Relaxed surfaces of BaS4H2 (P21)

Miller indices refer to the conventional cell with roughly a = 30.5 Å, b = 6.8 Å, c = 4.2 Å, beta = 94.3°. A slab's termination, or an adsorbate's site, needn't be the most stable one. Unless it was free, the lattice is the bulk crystal's, which may come from another functional.

A (100) slab (6 Ba, 12 H and 24 S atoms), relaxed in r2SCAN+rVV10:
42
Lattice="4.1477 0 0 0 6.7899 0 0 0 45.3024" pbc="T T F"
H 2.906 0.71 7.79
S 1.83 6.761 8.109
H 2.609 5.778 8.62
H 3.102 3.188 9.154
S 4.146 3.91 9.596
H 1.736 0.777 10.46
H 3.53 4.149 10.789
H 1.717 2.465 11.575
S 2.008 1.149 11.736
S 2.17 4.66 12.707
S 3.309 3.47 13.957
Ba 4.129 6.782 14.072
S 2.161 2.231 15.196
S 1.982 5.584 16.224
Ba 4.146 3.4 17.438
S 0.853 0.015 17.471
S 1.98 1.245 18.704
S 2.163 4.626 19.669
Ba 4.142 0.01 20.921
S 3.29 3.406 20.917
S 2.165 2.187 22.167
S 1.983 5.582 23.135
S 0.858 0.011 24.386
Ba 0.006 3.405 24.382
S 1.984 1.231 25.634
S 2.168 4.639 26.598
S 3.294 3.41 27.832
Ba 0.002 0.005 27.864
S 2.166 2.19 29.079
S 1.987 5.626 30.106
Ba 0.019 3.387 31.23
S 0.839 0.075 31.346
S 1.978 1.265 32.595
S 2.139 4.544 33.566
H 2.431 5.86 33.727
H 0.618 0.754 34.513
H 2.412 4.172 34.843
S 0.001 0.515 35.706
H 1.046 6.583 36.148
H 1.539 2.383 36.683
S 2.318 3.366 37.194
H 1.242 4.105 37.513

A (100) slab (12 Ba, 24 H and 48 S atoms), relaxed in r2SCAN+rVV10 with the first 44 atoms held:
84
Lattice="4.1477 0 0 0 6.7899 0 0 0 76.0304" pbc="T T F"
S 2.159 2.172 22.184
S 1.989 5.567 23.119
S 0.845 0.011 24.379
Ba 0.005 3.405 24.376
S 1.99 1.246 25.637
S 2.161 4.654 26.571
Ba 0.001 0.005 27.844
S 3.306 3.409 27.812
S 2.158 2.173 29.069
S 1.99 5.617 30.067
Ba 0.02 3.386 31.193
S 0.823 0.082 31.316
S 1.984 1.274 32.58
S 2.134 4.533 33.497
H 2.421 5.858 33.7
H 0.663 0.746 34.512
H 2.362 4.135 34.788
S 4.044 0.508 35.633
H 0.907 6.651 36.272
H 1.331 2.374 36.576
S 2.194 3.311 37.084
H 1.184 4.159 37.402
H 3.125 0.764 38.628
S 2.115 6.706 38.946
H 2.978 5.769 39.454
H 3.402 3.256 39.759
S 0.265 3.903 40.398
H 1.947 0.74 41.243
H 3.646 4.14 41.518
H 1.889 2.463 42.33
S 2.175 1.138 42.533
S 2.326 4.669 43.45
S 3.487 3.477 44.714
Ba 0.142 6.78 44.837
S 2.319 2.222 45.964
S 2.152 5.568 46.961
S 1.004 0.014 48.218
Ba 0.161 3.4 48.186
S 2.148 1.259 49.46
S 2.319 4.641 50.393
Ba 0.157 0.01 51.655
S 3.464 3.406 51.651
S 2.32 2.172 52.912
S 2.151 5.567 53.847
H 2.869 0.688 7.794
S 1.797 6.736 8.119
H 2.58 5.756 8.628
H 3.098 3.151 9.157
S 4.133 3.889 9.596
H 1.721 0.764 10.464
H 3.516 4.124 10.789
H 1.705 2.453 11.576
S 2.008 1.14 11.736
S 2.166 4.653 12.711
S 3.307 3.461 13.956
Ba 4.128 6.772 14.075
S 2.159 2.222 15.198
S 1.981 5.574 16.227
Ba 4.145 3.39 17.44
S 0.851 0.004 17.474
S 1.978 1.236 18.706
S 2.159 4.611 19.675
Ba 4.138 0.003 20.92
S 3.282 3.39 20.928
Ba 0.171 3.398 55.11
S 1.028 6.785 55.103
S 2.15 1.216 56.356
S 2.332 4.631 57.325
S 3.458 3.399 58.557
Ba 0.165 6.785 58.59
S 2.329 2.179 59.804
S 2.15 5.617 60.833
Ba 0.181 3.377 61.955
S 1.002 0.066 62.074
S 2.143 1.258 63.32
S 2.301 4.535 64.294
H 2.604 5.848 64.454
H 0.794 0.729 65.241
H 2.589 4.159 65.567
S 0.176 0.494 66.435
H 1.211 6.546 66.874
H 1.729 2.361 67.403
S 2.513 3.341 67.911
H 1.44 4.083 68.236
